Relaxed structures from a DFT study of a free-standing (101) film of 6 cation layers cut from tetragonal (P42/nmc) HfO2; indexed on a 3.6 × 3.6 × 5.2 Å cell, bare, doped with 1 Mg for Hf and 1 O vacancy per 45 Å² cell

They can include metastable forms, forms that only their symmetry keeps from distorting, and reference structures, such as a clean host or a free molecule. Many lattices were held, and may come from another functional. Learned potentials proposed many of the starting structures, and made any amorphous part.

A film (23 Hf, 1 Mg and 47 O atoms), relaxed in r2SCAN+rVV10:
71
Lattice="7.1306 0 0 3.5653 6.2695 0 0 0 30.6" pbc="T T F"
O 6.618 5.999 6.995
O 7.141 0.331 7.092
O 2.009 3.514 7.213
O 5.365 3.489 7.623
Hf 1.92 1.138 7.874
Hf 7.378 4.401 7.953
Hf 3.594 4.647 8.004
Hf 5.688 1.471 8.205
O 8.931 5.725 8.665
O 3.647 1.668 8.793
O 7.458 2.347 8.763
O 4.911 5.914 9.147
O 3.13 4.013 9.894
O 7.133 4.58 9.972
O 5.676 1.467 10.275
Hf 9.048 5.544 10.824
O 1.841 1.599 10.933
Hf 3.811 2.349 10.906
Hf 7.271 2.696 11.006
Hf 5.593 5.758 11.105
O 5.375 3.734 11.581
O 3.888 0.32 11.653
O 3.616 5.919 11.78
O 8.478 4.004 12.07
O 6.678 2.029 12.865
O 3.572 2.587 12.942
O 5.651 5.764 13.249
Hf 5.461 3.569 13.768
Hf 0.243 0.38 13.883
O 8.95 5.903 13.895
Hf 3.672 0.706 13.988
Hf 9.145 3.787 14.059
O 1.794 1.771 14.551
O 3.864 4.61 14.613
O 7.168 3.954 14.727
O 4.892 2.035 15.041
O 3.084 0.057 15.841
O 7.128 0.619 15.903
O 9.199 3.791 16.207
Hf 1.874 1.601 16.75
O 5.375 3.94 16.84
Hf 7.355 4.664 16.842
Hf 3.666 5.007 16.923
Hf 5.551 1.838 17.021
O 8.897 6.073 17.467
O 7.402 2.641 17.571
O 3.582 1.979 17.711
O 1.291 0.061 18.008
O 3.111 4.387 18.786
O 7.128 4.915 18.888
O 5.598 1.824 19.189
Hf 9.001 5.918 19.609
O 1.787 1.939 19.803
Hf 3.744 2.698 19.854
Hf 7.201 3.053 19.965
Hf 5.501 6.088 20.002
O 5.267 4.053 20.381
O 3.836 0.565 20.629
O 7.033 0.22 20.699
O 8.652 4.373 20.882
O 7.033 2.714 21.935
O 3.555 2.755 21.91
O 5.468 6.001 22.069
Mg 5.099 4.018 22.446
Hf 7.232 0.727 22.746
Hf 3.526 0.788 22.815
Hf 8.867 3.814 22.821
O 3.338 5.005 23.268
O 5.395 1.205 23.37
O 7.519 5.119 23.425
O 1.776 1.792 23.605

A film (23 Hf, 1 Mg and 47 O atoms), relaxed in r2SCAN+rVV10:
71
Lattice="7.1306 0 0 3.5653 6.2695 0 0 0 30.6" pbc="T T F"
O 7.669 5.997 6.999
O 7.143 0.334 7.094
O 5.143 3.514 7.214
O 8.919 3.489 7.63
Hf 5.233 1.139 7.877
Hf 6.904 4.402 7.956
Hf 3.559 4.649 8.007
Hf 1.464 1.472 8.21
O 5.352 5.725 8.666
O 3.506 1.666 8.797
O 6.823 2.349 8.767
O 9.378 5.918 9.152
O 4.026 4.012 9.896
O 7.15 4.584 9.974
O 1.475 1.467 10.278
Hf 5.234 5.545 10.826
O 5.312 1.6 10.941
Hf 3.34 2.351 10.909
Hf 7.012 2.699 11.009
Hf 8.688 5.76 11.108
O 8.908 3.735 11.58
O 3.262 0.323 11.657
O 3.536 5.916 11.784
O 5.808 4.008 12.073
O 7.608 2.029 12.866
O 3.579 2.592 12.942
O 8.629 5.764 13.25
Hf 8.819 3.571 13.768
Hf 6.907 0.382 13.884
O 5.331 5.904 13.902
Hf 3.478 0.709 13.989
Hf 5.134 3.789 14.06
O 5.356 1.773 14.55
O 3.284 4.614 14.616
O 7.113 3.952 14.728
O 2.262 2.039 15.042
O 4.068 0.058 15.84
O 7.152 0.625 15.902
O 5.079 3.791 16.206
Hf 5.273 1.604 16.749
O 8.904 3.941 16.842
Hf 6.923 4.666 16.84
Hf 3.482 5.01 16.92
Hf 1.596 1.84 17.021
O 5.381 6.075 17.464
O 6.874 2.644 17.572
O 3.565 1.978 17.711
O 5.859 0.065 18.006
O 4.038 4.389 18.782
O 7.149 4.92 18.886
O 1.548 1.826 19.186
Hf 5.275 5.921 19.606
O 5.359 1.941 19.802
Hf 3.401 2.7 19.851
Hf 7.075 3.057 19.961
Hf 8.773 6.091 19.998
O 9.009 4.055 20.376
O 3.308 0.569 20.626
O 7.242 0.222 20.696
O 5.623 4.376 20.879
O 7.243 2.718 21.931
O 3.59 2.758 21.906
O 8.806 6.003 22.064
Mg 9.175 4.02 22.441
Hf 7.043 0.73 22.742
Hf 3.618 0.791 22.811
Hf 5.407 3.817 22.817
O 3.806 5.008 23.265
O 1.749 1.209 23.364
O 6.754 5.122 23.421
O 5.368 1.794 23.601

A film (23 Hf, 1 Mg and 47 O atoms), relaxed in r2SCAN+rVV10:
71
Lattice="7.1306 0 0 3.5653 6.2695 0 0 0 30.5" pbc="T T F"
O 3.525 0.26 7.005
O 7.117 0.257 7.009
O 5.33 3.679 7.197
O 8.898 3.692 7.187
Hf 3.544 4.632 7.824
Hf 7.116 4.633 7.826
Hf 1.776 1.397 7.918
Hf 5.338 1.428 7.931
O 3.547 2.308 8.507
O 7.123 2.311 8.499
O 5.329 5.795 8.736
O 8.886 5.808 8.724
O 3.533 4.433 9.889
O 7.117 4.431 9.893
O 1.769 1.639 10.135
O 5.336 1.656 10.125
Hf 3.548 2.547 10.732
Hf 7.123 2.546 10.72
Hf 8.905 5.633 10.772
Hf 5.335 5.656 10.785
O 3.564 0.252 11.359
O 7.111 0.251 11.364
O 5.315 3.763 11.604
O 8.894 3.755 11.622
O 3.53 2.355 12.817
O 7.094 2.354 12.794
O 5.334 5.911 13.074
O 8.913 5.864 13.095
Hf 3.568 0.471 13.658
Hf 7.119 0.497 13.669
Hf 5.358 3.585 13.662
Hf 8.913 3.635 13.717
O 7.103 4.471 14.237
O 3.6 4.469 14.284
O 5.327 1.713 14.53
O 1.711 1.755 14.57
O 3.525 0.292 15.711
O 7.05 0.307 15.776
O 5.378 3.784 16
O 8.908 4.042 15.977
Hf 1.777 1.425 16.592
Hf 5.376 1.616 16.595
Hf 3.632 4.674 16.577
Hf 7.117 4.725 16.671
O 3.514 2.44 17.101
O 7.202 2.468 17.158
O 5.326 5.844 17.428
O 8.715 6.127 17.636
O 3.365 4.515 18.654
O 1.789 1.704 18.81
O 5.365 2.244 18.825
O 7.098 4.529 18.835
Hf 3.481 2.628 19.34
Mg 5.528 5.923 19.431
Hf 7.216 2.569 19.464
Hf 8.891 5.619 19.582
O 7.183 0.335 20.089
O 3.72 0.605 20.116
O 8.826 3.713 20.482
O 6.653 2.41 21.45
O 3.907 2.847 21.373
O 5.562 5.565 21.608
O 8.946 5.913 21.832
Hf 0.283 0.354 22.089
Hf 3.707 0.916 22.168
Hf 9.054 3.826 22.501
O 1.833 1.687 22.744
Hf 5.491 3.602 22.671
O 3.654 4.765 23.181
O 7.317 4.209 23.364
O 4.879 1.869 23.495

A film (23 Hf, 1 Mg and 47 O atoms), relaxed in r2SCAN+rVV10:
71
Lattice="7.1306 0 0 3.5653 6.2695 0 0 0 30.6" pbc="T T F"
O 3.558 0.3 7.007
O 7.15 0.299 7.018
O 5.347 3.716 7.201
O 8.92 3.733 7.188
Hf 3.564 4.669 7.827
Hf 7.138 4.673 7.831
Hf 1.782 1.433 7.92
Hf 5.348 1.469 7.936
O 3.559 2.345 8.514
O 7.14 2.358 8.499
O 5.362 5.833 8.738
O 8.909 5.845 8.726
O 3.564 4.475 9.888
O 7.142 4.472 9.901
O 1.777 1.672 10.139
O 5.356 1.695 10.124
Hf 3.56 2.584 10.727
Hf 7.138 2.586 10.727
Hf 5.35 5.693 10.79
Hf 8.913 5.668 10.773
O 3.579 0.301 11.356
O 7.118 0.281 11.378
O 5.343 3.793 11.605
O 8.93 3.792 11.618
O 3.563 2.393 12.815
O 7.152 2.399 12.803
O 5.36 5.943 13.066
O 8.9 5.883 13.101
Hf 3.574 0.524 13.667
Hf 7.121 0.514 13.656
Hf 5.339 3.615 13.663
Hf 8.912 3.666 13.723
O 3.602 4.521 14.25
O 7.083 4.492 14.298
O 5.369 1.743 14.509
O 1.788 1.764 14.559
O 3.65 0.346 15.75
O 7.083 0.338 15.745
O 8.924 4.061 15.948
O 5.315 3.765 16.012
Hf 1.767 1.432 16.577
Hf 5.34 1.616 16.589
Hf 3.592 4.737 16.643
Hf 7.076 4.696 16.595
O 7.207 2.494 17.105
O 3.457 2.481 17.16
O 5.377 5.844 17.336
O 8.969 6.081 17.622
O 7.134 4.544 18.748
O 1.725 1.573 18.807
O 5.347 2.234 18.783
O 3.63 4.588 18.79
Hf 3.441 2.574 19.338
Hf 7.203 2.578 19.38
Mg 5.403 5.81 19.408
Hf 8.908 5.55 19.566
O 3.673 0.548 20.052
O 6.908 0.519 20.339
O 8.971 3.612 20.299
O 6.812 3.07 21.318
O 3.889 2.673 21.418
O 5.459 5.538 21.633
O 8.64 5.623 21.76
Hf 3.596 0.769 22.059
Hf 7.056 0.284 22.324
Hf 8.633 3.644 22.417
Hf 5.388 3.673 22.604
O 1.672 1.576 22.756
O 5.428 1.483 23.071
O 3.448 4.646 23.124
O 7.104 4.118 23.593

A film (23 Hf, 1 Mg and 47 O atoms), relaxed in r2SCAN+rVV10:
71
Lattice="7.1306 0 0 3.5653 6.2695 0 0 0 30.5" pbc="T T F"
O 3.574 0.266 7.005
O 7.16 0.265 7.012
O 5.368 3.685 7.194
O 8.939 3.695 7.192
Hf 3.587 4.637 7.825
Hf 7.155 4.639 7.827
Hf 1.809 1.405 7.927
Hf 5.374 1.429 7.925
O 3.588 2.312 8.511
O 7.157 2.322 8.498
O 5.374 5.801 8.738
O 8.929 5.809 8.721
O 3.583 4.441 9.888
O 7.158 4.439 9.897
O 1.801 1.647 10.135
O 5.378 1.651 10.125
Hf 3.59 2.55 10.728
Hf 7.154 2.553 10.724
Hf 5.371 5.647 10.793
Hf 8.936 5.646 10.765
O 7.146 0.249 11.376
O 3.595 0.266 11.354
O 5.363 3.758 11.614
O 8.946 3.761 11.606
O 3.593 2.366 12.816
O 7.155 2.368 12.797
O 5.379 5.885 13.082
O 8.926 5.858 13.085
Hf 3.599 0.489 13.66
Hf 7.139 0.488 13.658
Hf 5.367 3.592 13.706
Hf 8.935 3.633 13.677
O 3.593 4.484 14.274
O 7.143 4.453 14.306
O 1.794 1.716 14.497
O 5.398 1.727 14.544
O 3.679 0.312 15.715
O 7.097 0.313 15.75
O 5.351 3.819 16.021
O 8.946 3.861 15.98
Hf 1.772 1.586 16.501
Hf 3.593 4.706 16.627
Hf 7.142 4.698 16.622
Hf 5.36 1.49 16.653
O 3.526 2.43 17.161
O 7.18 2.464 17.152
O 5.423 5.978 17.308
O 8.915 5.887 17.584
O 3.922 4.497 18.726
O 1.761 1.68 18.803
O 5.359 2.019 18.843
O 6.845 4.481 18.783
Hf 3.494 2.622 19.353
Hf 5.422 5.891 19.362
Hf 7.18 2.586 19.459
Mg 8.875 5.777 19.594
O 7.182 0.396 20.106
O 3.59 0.575 20.117
O 8.869 3.759 20.323
O 6.667 2.484 21.443
O 3.911 2.798 21.374
O 5.44 5.483 21.515
O 8.916 5.948 21.841
Hf 0.199 0.349 22.102
Hf 3.701 0.895 22.189
Hf 8.974 3.849 22.349
O 1.796 1.654 22.702
Hf 5.44 3.602 22.679
O 3.593 4.728 23.135
O 7.264 4.303 23.286
O 4.899 1.846 23.495

A film (23 Hf, 1 Mg and 47 O atoms), relaxed in r2SCAN+rVV10:
71
Lattice="7.1306 0 0 3.5653 6.2695 0 0 0 30.5" pbc="T T F"
O 4.098 5.971 7.002
O 3.575 0.305 7.098
O 8.705 3.487 7.217
O 5.351 3.462 7.633
Hf 1.665 1.112 7.878
Hf 3.336 4.374 7.96
Hf 7.122 4.621 8.01
Hf 5.027 1.444 8.214
O 8.914 5.698 8.672
O 7.069 1.641 8.799
O 3.255 2.321 8.77
O 5.806 5.888 9.152
O 7.589 3.986 9.9
O 3.58 4.555 9.979
O 5.039 1.44 10.281
Hf 8.798 5.514 10.834
O 1.744 1.572 10.941
Hf 6.903 2.325 10.909
Hf 3.443 2.67 11.016
Hf 5.12 5.733 11.107
O 5.341 3.709 11.58
O 6.827 0.297 11.66
O 7.096 5.89 11.785
O 9.371 3.977 12.083
O 4.049 1.998 12.868
O 7.144 2.569 12.944
O 5.06 5.733 13.253
Hf 5.255 3.551 13.766
Hf 3.343 0.35 13.884
O 8.898 5.875 13.897
Hf 7.042 0.686 13.979
Hf 8.698 3.761 14.083
O 1.791 1.738 14.552
O 6.846 4.588 14.626
O 3.55 3.913 14.736
O 5.834 2.019 15.04
O 0.472 0.04 15.842
O 3.604 0.598 15.9
O 8.649 3.774 16.23
Hf 1.714 1.544 16.757
Hf 3.357 4.639 16.846
O 5.34 3.91 16.854
Hf 5.174 1.814 16.998
Hf 7.032 5.009 16.968
O 8.952 6.071 17.488
O 3.324 2.578 17.586
O 7.148 1.979 17.739
O 2.26 0.04 17.997
O 7.6 4.393 18.839
O 3.479 4.779 18.876
O 5.151 1.837 19.187
Hf 8.928 5.907 19.618
Hf 7.015 2.672 19.802
O 1.812 1.97 19.889
Hf 3.521 2.999 19.868
Mg 5.411 6.155 19.961
O 5.445 4.083 20.455
O 6.884 0.57 20.674
O 3.841 0.252 20.781
O 9.217 4.346 20.963
O 3.847 2.707 21.973
O 7.057 2.781 21.982
O 5.355 6.03 22.08
Hf 5.42 4.079 22.445
Hf 3.568 0.733 22.689
Hf 7.241 0.79 22.679
Hf 8.996 3.816 22.831
O 7.318 4.923 23.332
O 5.414 0.989 23.438
O 3.517 4.906 23.364
O 1.848 1.839 23.498

A film (23 Hf, 1 Mg and 47 O atoms), relaxed in r2SCAN+rVV10:
71
Lattice="7.1306 0 0 3.5653 6.2695 0 0 0 30.5" pbc="T T F"
O 0.862 0.445 6.996
O 5.475 3.751 7.089
O 8.922 3.919 7.217
O 3.651 0.597 7.62
Hf 1.868 1.91 7.949
Hf 3.79 5.003 7.851
Hf 7.13 4.733 8.014
Hf 5.224 1.888 8.195
O 7.11 2.621 8.656
O 3.6 3 8.759
O 9.614 6.254 8.788
O 5.379 5.262 9.131
O 7.891 4.6 9.909
O 1.835 1.603 9.963
O 5.239 1.865 10.263
Hf 7.192 2.79 10.849
O 3.445 4.692 10.925
Hf 8.961 6.062 10.891
Hf 3.391 2.666 10.994
Hf 5.159 5.913 11.079
O 3.445 0.47 11.528
O 7.1 0.85 11.64
O 5.999 4.105 11.765
O 8.812 3.037 12.09
O 4.261 2.415 12.849
O 8.837 5.713 12.932
O 5.168 5.983 13.24
Hf 3.526 0.605 13.704
O 6.935 2.513 13.846
Hf 5.283 3.889 13.864
Hf 6.878 0.467 13.984
Hf 8.658 3.75 14.089
O 3.379 4.571 14.459
O 6.998 4.972 14.658
O 2.402 1.921 14.755
O 5.1 0.843 15.024
O 0.466 0.415 15.864
O 5.261 3.459 15.867
O 8.596 3.739 16.215
Mg 3.441 4.676 16.667
Hf 1.699 1.722 16.77
Hf 6.712 4.559 16.818
O 3.283 0.346 16.92
Hf 5.103 1.452 16.953
O 6.896 2.459 17.501
O 3.522 2.729 17.684
O 9.298 5.851 17.768
O 4.947 5.068 17.922
O 1.607 1.485 18.998
O 7.171 4.585 18.991
O 5.341 1.554 19.246
Hf 7.094 2.62 19.577
Hf 3.501 2.445 19.724
Hf 5.353 5.678 19.738
Hf 8.794 5.746 19.714
O 9.118 3.723 20.329
O 3.472 0.47 20.38
O 5.068 3.722 20.408
O 10.662 6.267 20.503
O 7.104 2.476 21.589
O 3.508 2.432 21.913
O 8.635 5.608 21.945
O 5.523 5.598 21.994
Hf 5.366 3.54 22.547
Hf 8.797 3.557 22.543
Hf 7.092 0.329 22.576
Hf 3.512 0.557 22.592
O 3.507 4.598 23.238
O 1.622 1.453 23.325
O 5.416 1.451 23.314
O 7.093 4.137 23.504

A film (23 Hf, 1 Mg and 47 O atoms), relaxed in r2SCAN+rVV10:
71
Lattice="7.1306 0 0 3.5653 6.2695 0 0 0 30.5" pbc="T T F"
O 6.708 0.211 7
O 5.541 4.342 7.175
O 9.033 3.568 7.313
O 3.573 0.38 7.676
Hf 3.745 4.819 7.925
Hf 7.309 4.527 8.037
Hf 5.439 1.139 8.28
Hf 2.086 1.746 8.292
O 7.092 2.419 8.651
O 3.974 2.714 8.736
O 9.092 5.493 9.032
O 4.782 6.145 9.201
O 6.956 4.611 10.049
O 1.981 2.304 10.176
O 5.416 1.324 10.394
Hf 7.143 2.508 10.853
O 3.405 4.544 11.02
Hf 3.805 2.477 11.131
Hf 8.655 5.448 11.122
Hf 5.202 5.557 11.188
O 3.357 0.426 11.533
O 5.553 3.49 11.847
O 7.53 0.864 11.93
O 8.227 3.691 12.143
O 8.862 6.014 13.11
O 3.565 2.443 13.168
O 5.392 5.667 13.316
Hf 3.495 0.456 13.863
Hf 7.118 0.382 14.101
Hf 8.928 3.6 14.134
Hf 5.248 3.689 14.18
O 3.463 4.642 14.349
O 7.137 4.419 14.536
O 1.608 1.64 14.584
O 5.685 1.765 14.628
O 3.653 0.402 15.807
O 7.177 0.264 16.126
O 8.991 3.736 16.196
O 5.211 3.861 16.175
Hf 1.75 1.54 16.919
Hf 5.352 1.493 16.903
Mg 3.509 4.676 16.946
Hf 7.13 4.67 16.902
O 7.096 2.528 17.307
O 3.579 2.276 17.525
O 8.721 5.897 17.697
O 5.638 5.953 17.721
O 3.582 4.572 18.922
O 7.155 4.45 18.971
O 5.422 1.717 19.099
O 1.708 1.771 19.073
Hf 3.571 2.639 19.678
Hf 7.124 2.599 19.82
Hf 5.356 5.677 19.772
Hf 8.93 5.685 19.779
O 3.566 0.388 20.334
O 7.154 0.351 20.425
O 5.345 3.78 20.613
O 8.943 3.785 20.629
O 7.131 2.448 21.834
O 3.584 2.461 21.772
O 5.382 5.896 21.992
O 8.907 5.92 21.979
Hf 7.153 0.506 22.585
Hf 3.58 0.599 22.561
Hf 5.363 3.6 22.693
Hf 8.919 3.607 22.694
O 7.147 4.531 23.34
O 3.572 4.588 23.321
O 1.808 1.689 23.483
O 5.329 1.694 23.5

A film (23 Hf, 1 Mg and 47 O atoms), relaxed in r2SCAN+rVV10:
71
Lattice="7.1306 0 0 3.5653 6.2695 0 0 0 30.5" pbc="T T F"
O 3.599 0.296 7.018
O 7.107 0.295 7
O 5.363 3.721 7.171
O 8.916 3.681 7.179
Hf 3.578 4.661 7.81
Hf 7.137 4.654 7.807
Hf 5.36 1.399 7.943
Hf 1.797 1.481 7.917
O 7.131 2.335 8.525
O 3.586 2.359 8.504
O 5.345 5.819 8.669
O 8.934 5.802 8.739
O 3.573 4.477 9.887
O 7.149 4.474 9.868
O 1.803 1.634 10.096
O 5.345 1.623 10.161
Hf 3.568 2.589 10.725
Hf 7.142 2.582 10.733
Hf 5.345 5.676 10.688
Hf 8.917 5.621 10.82
O 3.514 0.211 11.432
O 7.184 0.262 11.403
O 5.379 3.831 11.547
O 8.92 3.699 11.582
O 3.858 2.31 12.755
O 6.917 2.348 12.804
O 8.926 5.95 13.027
O 5.328 5.785 13.184
Hf 3.551 0.483 13.589
Hf 7.135 0.501 13.604
Hf 5.342 3.619 13.602
Mg 8.872 3.682 13.57
O 3.487 4.411 14.333
O 1.845 1.798 14.352
O 7.168 4.5 14.356
O 5.357 1.627 14.7
O 0.33 0.273 15.833
O 3.341 0.347 15.947
O 5.336 3.867 16.072
O 8.866 3.714 16.152
Hf 1.788 1.674 16.329
Hf 3.493 4.645 16.373
Hf 7.148 4.66 16.434
Hf 5.26 1.621 16.652
O 7.11 2.362 17.203
O 3.566 2.569 17.259
O 8.888 5.922 17.383
O 6.599 4.527 18.508
O 3.85 4.87 18.53
O 1.912 1.388 18.716
O 5.335 1.773 18.991
Hf 7.313 2.605 19.254
Hf 3.556 2.8 19.393
Hf 9.171 5.878 19.404
O 8.912 3.869 19.675
Hf 5.408 5.732 19.703
O 3.773 0.008 20.244
O 7.217 0.611 20.171
O 4.873 3.898 20.603
O 2.977 2.204 21.36
O 7.19 2.828 21.372
O 9.242 5.7 21.788
O 5.35 6.003 21.9
Hf 3.837 0.382 22.218
Hf 7.179 0.969 22.26
Hf 9.037 3.59 22.518
Hf 5.446 3.836 22.518
O 5.317 1.738 22.903
O 7.221 4.772 23.148
O 3.669 4.088 23.346
O 1.255 1.976 23.5

A film (23 Hf, 1 Mg and 47 O atoms), relaxed in r2SCAN+rVV10:
71
Lattice="7.1306 0 0 3.5653 6.2695 0 0 0 30.7" pbc="T T F"
O 0.653 0.012 6.998
O 3.68 0.629 7.095
O 8.805 3.797 7.213
O 5.455 3.781 7.611
Hf 1.769 1.435 7.874
Hf 3.443 4.685 7.939
Hf 7.218 4.936 8.011
Hf 5.141 1.778 8.202
O 9.031 6.024 8.628
O 7.181 1.957 8.806
O 3.359 2.634 8.763
O 5.929 6.226 9.17
O 7.679 4.314 9.901
O 3.699 4.85 9.955
O 5.148 1.788 10.278
Hf 8.894 5.866 10.749
O 1.863 1.921 10.991
Hf 7.023 2.607 10.976
Hf 3.565 3.02 10.992
Hf 5.258 6.065 11.134
O 5.509 4.019 11.533
O 6.947 0.546 11.572
O 3.714 0.145 11.804
O 9.39 4.361 12.029
O 3.928 2.586 12.992
O 7.113 2.667 13.052
O 5.221 5.921 13.253
Hf 5.503 3.926 13.736
Hf 3.521 0.656 13.899
Hf 9.009 3.709 13.921
Mg 7.273 0.759 14.028
O 7.448 4.931 14.082
O 1.942 1.814 14.558
O 5.353 1.047 14.68
O 3.573 4.575 14.688
O 5.963 3.5 15.676
O 3.119 0.206 16.043
O 8.724 3.746 16.141
O 7.399 0.519 16.158
Hf 5.506 1.632 16.645
Hf 1.845 1.734 16.702
Hf 3.414 4.771 16.763
O 3.773 2.673 16.858
Hf 7.065 4.711 16.943
O 8.881 5.933 17.425
O 7.116 2.521 17.732
O 5.158 5.037 17.817
O 2.335 1.286 18.662
O 2.897 4.254 18.918
O 5.07 1.631 19.066
O 7.257 4.676 19.1
Hf 8.885 5.881 19.599
Hf 5.41 5.814 19.707
O 7.208 0.527 19.813
Hf 6.84 2.607 19.774
Hf 3.394 2.565 19.861
O 5.178 3.805 20.416
O 3.525 0.363 20.725
O 8.61 2.871 20.786
O 9.329 5.352 21.552
O 6.344 2.131 21.905
O 5.022 5.784 21.934
O 3.598 2.509 22.029
Hf 5.159 3.814 22.499
Hf 3.246 0.501 22.735
Hf 8.908 3.568 22.685
Hf 6.776 0.37 22.803
O 7.045 4.541 23.089
O 1.57 1.579 23.452
O 3.452 4.503 23.595
O 5.001 0.629 23.702

A film (23 Hf, 1 Mg and 47 O atoms), relaxed in r2SCAN+rVV10:
71
Lattice="7.1306 0 0 3.5653 6.2695 0 0 0 30.5" pbc="T T F"
O 4.046 0.075 7.015
O 5.211 4.251 7.181
O 8.782 3.557 7.372
O 7.124 0.326 7.602
Hf 3.432 4.49 8.016
Hf 6.964 4.744 8.018
Hf 5.26 1.068 8.245
Hf 1.488 1.67 8.278
O 3.534 2.334 8.597
O 6.761 2.625 8.741
O 8.834 5.49 9.152
O 5.904 6.147 9.159
O 4.037 4.426 9.926
O 1.547 2.068 10.249
O 5.198 1.432 10.322
Hf 3.466 2.58 10.801
O 7.085 4.485 10.847
Hf 6.825 2.465 11.011
Hf 5.311 5.549 11.164
Hf 8.678 5.755 11.305
O 7.087 0.343 11.538
O 3.379 0.675 11.811
O 5.041 3.403 11.989
O 2.318 3.816 11.993
O 7.227 2.503 13.019
O 5.234 5.702 13.263
O 8.91 5.88 13.35
Hf 7.152 0.577 13.849
Mg 3.476 0.369 14.032
Hf 8.857 3.677 13.994
Hf 5.443 3.659 14.052
O 1.892 1.725 14.623
O 3.578 4.156 14.582
O 7.143 4.555 14.601
O 5.398 1.747 14.703
O 7.232 0.234 15.821
O 3.589 0.375 16.056
O 5.417 3.827 16.276
O 8.879 3.803 16.254
Hf 1.836 1.54 16.777
Hf 5.326 1.556 16.8
Hf 3.579 4.675 16.833
Hf 7.157 4.784 16.835
O 7.15 2.3 17.423
O 3.586 2.494 17.388
O 5.318 5.939 17.691
O 9.025 5.94 17.66
O 3.586 4.54 18.913
O 7.183 4.541 18.873
O 1.838 1.77 19.116
O 5.338 1.756 19.123
Hf 7.155 2.621 19.671
Hf 3.586 2.654 19.732
Hf 5.359 5.75 19.771
Hf 8.95 5.746 19.77
O 7.158 0.407 20.342
O 3.585 0.35 20.38
O 5.385 3.855 20.586
O 8.947 3.854 20.603
O 7.159 2.502 21.741
O 3.609 2.476 21.773
O 5.354 5.971 21.989
O 8.955 5.985 21.976
Hf 3.582 0.569 22.554
Hf 7.149 0.656 22.577
Hf 5.371 3.657 22.654
Hf 8.95 3.659 22.662
O 3.591 4.58 23.307
O 7.163 4.625 23.283
O 1.796 1.758 23.474
O 5.418 1.761 23.485
